Relaxed surfaces of SrGa2As2 (P2/m)

Miller indices refer to the conventional cell with roughly a = 9.6 Å, b = 4.1 Å, c = 12.6 Å, beta = 95.9°. A slab's termination, or an adsorbate's site, needn't be the most stable one. Unless it was free, the lattice is the bulk crystal's, which may come from another functional.

A (001) slab (8 As, 8 Ga and 4 Sr atoms), relaxed in r2SCAN with the first 9 atoms held:
20
Lattice="4.0564 0 0 0 9.6202 0 0 0 25.9374" pbc="T T F"
Ga 2.028 4.14 11.237
Sr 2.028 8.038 11.292
As 0 5.611 11.568
As 0 0.812 11.707
Ga 2.028 2.11 12.535
Ga 0 5.841 14.072
As 2.028 7.303 14.443
Sr 0 0 14.737
As 2.028 2.317 15.031
As 2.028 7.789 8.068
Ga 0 9.168 8.241
Sr 0 5.455 8.475
As 2.028 3.164 8.893
Ga 0 1.754 9.307
Ga 0 3.77 15.398
Ga 2.028 7.727 17.021
Ga 2.028 5.417 17.768
As 0 8.944 17.79
Sr 2.028 1.583 18.028
As 0 4.011 17.983

A (210) slab (32 As, 32 Ga and 16 Sr atoms), relaxed in r2SCAN:
80
Lattice="12.5594 0 0 0.9786 12.5463 0 0 0 26.4546" pbc="T T F"
Ga 3.898 1.53 8.347
As 3.704 3.971 8.306
As 4.077 10.219 8.323
Sr 4.299 7.073 8.371
As 12.411 0.353 8.531
Ga 1.274 4.329 8.539
As 1.075 6.777 8.54
Sr 0.98 9.862 8.517
Ga 6.434 10.689 8.458
As 6.132 0.518 8.553
Sr 6.78 3.584 8.551
As 7.379 6.615 8.603
Sr 9.32 0.07 8.841
As 9.742 3.167 8.768
Ga 11.229 7.133 8.773
As 10.459 9.455 8.879
Ga 3.205 12.469 8.906
Ga 12.107 2.712 9.188
Ga 8 8.937 9.223
Ga 9.502 5.552 9.329
Ga 3.914 4.198 10.878
Ga 5.592 0.792 11.079
Ga 1.285 7.013 11.123
Ga 11.121 9.802 11.329
As 3.081 0.401 11.378
As 3.741 6.648 11.405
Sr 4.2 9.771 11.455
Sr 12.551 0.013 11.642
As 6.118 3.211 11.614
As 1.021 9.461 11.611
As 12.519 3.099 11.724
Sr 6.804 6.285 11.66
As 7.421 9.344 11.72
Sr 9.341 2.795 11.888
As 9.839 5.923 11.913
As 10.42 12.163 11.952
Ga 2.406 2.734 12.065
Ga 12.28 5.535 12.313
Ga 7.95 11.736 12.353
Ga 9.619 8.358 12.533
Ga 3.919 6.812 13.921
Ga 5.588 3.433 14.101
Ga 1.258 9.635 14.141
Ga 11.132 12.435 14.39
As 3.118 3.006 14.503
As 3.699 9.246 14.541
Sr 4.197 12.374 14.567
As 6.117 5.825 14.735
As 1.019 12.071 14.73
Sr 12.568 2.61 14.813
As 12.517 5.708 14.843
Sr 6.734 8.885 14.794
As 7.42 11.958 14.841
Sr 9.338 5.399 15
As 9.797 8.521 15.05
As 9.479 2.222 15.076
Ga 2.417 5.368 15.125
Ga 12.253 8.156 15.332
Ga 6.968 1.831 15.376
Ga 9.624 10.971 15.577
Ga 4.037 9.617 17.126
Ga 5.538 6.232 17.231
Ga 1.431 12.457 17.266
Ga 10.333 2.7 17.549
Sr 3.24 2.553 17.614
As 3.079 5.715 17.576
Ga 2.309 8.036 17.682
As 3.796 12.002 17.687
As 6.427 2.105 17.902
As 12.707 2.27 17.924
Sr 12.558 5.307 17.938
As 12.463 8.392 17.915
As 6.159 8.554 17.851
Ga 12.264 10.841 17.916
Sr 6.758 11.585 17.904
Ga 7.104 4.48 17.997
Ga 8.661 1.093 18.107
As 9.461 4.951 18.132
Sr 9.239 8.096 18.084
As 9.834 11.199 18.148

A (001) slab (8 As, 8 Ga and 4 Sr atoms), relaxed in r2SCAN with the first 9 atoms held:
20
Lattice="4.0564 0 0 0 9.6202 0 0 0 26.3577" pbc="T T F"
As 0 8.808 11.395
As 0 4.009 11.534
Sr 2.028 1.582 11.81
Ga 2.028 5.48 11.866
Ga 0 8.026 13.822
As 2.028 6.53 14.183
Sr 0 4.171 14.612
As 2.028 1.813 15.041
Ga 0 0.316 15.402
As 2.028 7.234 8.045
Ga 0 5.798 8.268
Sr 0 9.592 8.334
As 2.028 2.171 8.591
Ga 0 3.484 9.061
Ga 2.028 7.518 10.595
Ga 2.028 3.103 17.39
Sr 2.028 6.688 17.359
As 0 4.441 17.749
As 0 9.032 17.821
Ga 2.028 0.802 18.072

A (110) slab (24 As, 24 Ga and 12 Sr atoms), relaxed in r2SCAN with the first 23 atoms held:
60
Lattice="10.4404 0 0 -1.1773 12.5041 0 0 0 26.6076" pbc="T T F"
Ga 7.396 5.329 11.435
Ga 1.85 8.868 11.438
As 8.116 2.892 11.642
Sr 7.687 12.356 11.837
As 8.435 9.316 12.032
Ga 4.261 3.339 12.236
Ga 9.156 6.878 12.239
As 5.229 5.639 12.736
As 4.764 12.024 12.793
Ga 6.132 2.01 12.973
Sr 5.441 8.864 12.953
Ga 1.907 0.458 13.331
As 2.118 2.956 13.519
Sr 2.267 6.029 13.704
As 2.417 9.103 13.89
Ga 2.628 11.601 14.078
Ga 8.844 10.049 14.436
Sr 9.534 3.195 14.455
As 10.211 0.035 14.616
As 9.747 6.42 14.673
Ga 5.819 5.181 15.17
Ga 0.274 8.72 15.173
As 6.54 2.743 15.377
As 9.785 2.932 7.857
Sr 9.254 12.432 8.026
Ga 9.095 5.171 8.118
As -0.515 9.479 8.264
Ga -0.134 7.213 8.725
As 6.844 5.783 8.951
As 6.432 12.072 8.969
Ga 7.906 1.981 9.121
Ga 6.042 3.455 9.104
Sr 6.967 9.046 9.204
As 3.731 3.067 9.751
Sr 3.914 6.182 9.931
Ga 3.709 0.617 10.101
As 3.997 9.143 10.148
Ga 4.407 11.54 10.286
Sr 0.725 3.29 10.644
Ga -0.026 10.139 10.618
As 1.395 0.148 10.818
As 0.891 6.545 10.891
Sr 6.095 12.207 15.659
As 6.864 9.179 15.855
Ga 2.589 3.349 16.042
Ga 7.618 6.663 16.054
Ga 4.395 1.757 16.182
As 3.66 5.536 16.459
As 3.17 11.844 16.574
Sr 3.789 8.634 16.683
Ga 0.16 0.474 17.118
As 0.534 2.873 17.314
Ga 0.861 11.405 17.294
Sr 0.701 5.863 17.48
As 0.836 8.962 17.682
Ga 7.643 10.291 17.99
Sr 8.093 3.078 18.179
Ga 8.975 8.363 18.443
As 8.557 0.054 18.482
As 8.173 6.147 18.453
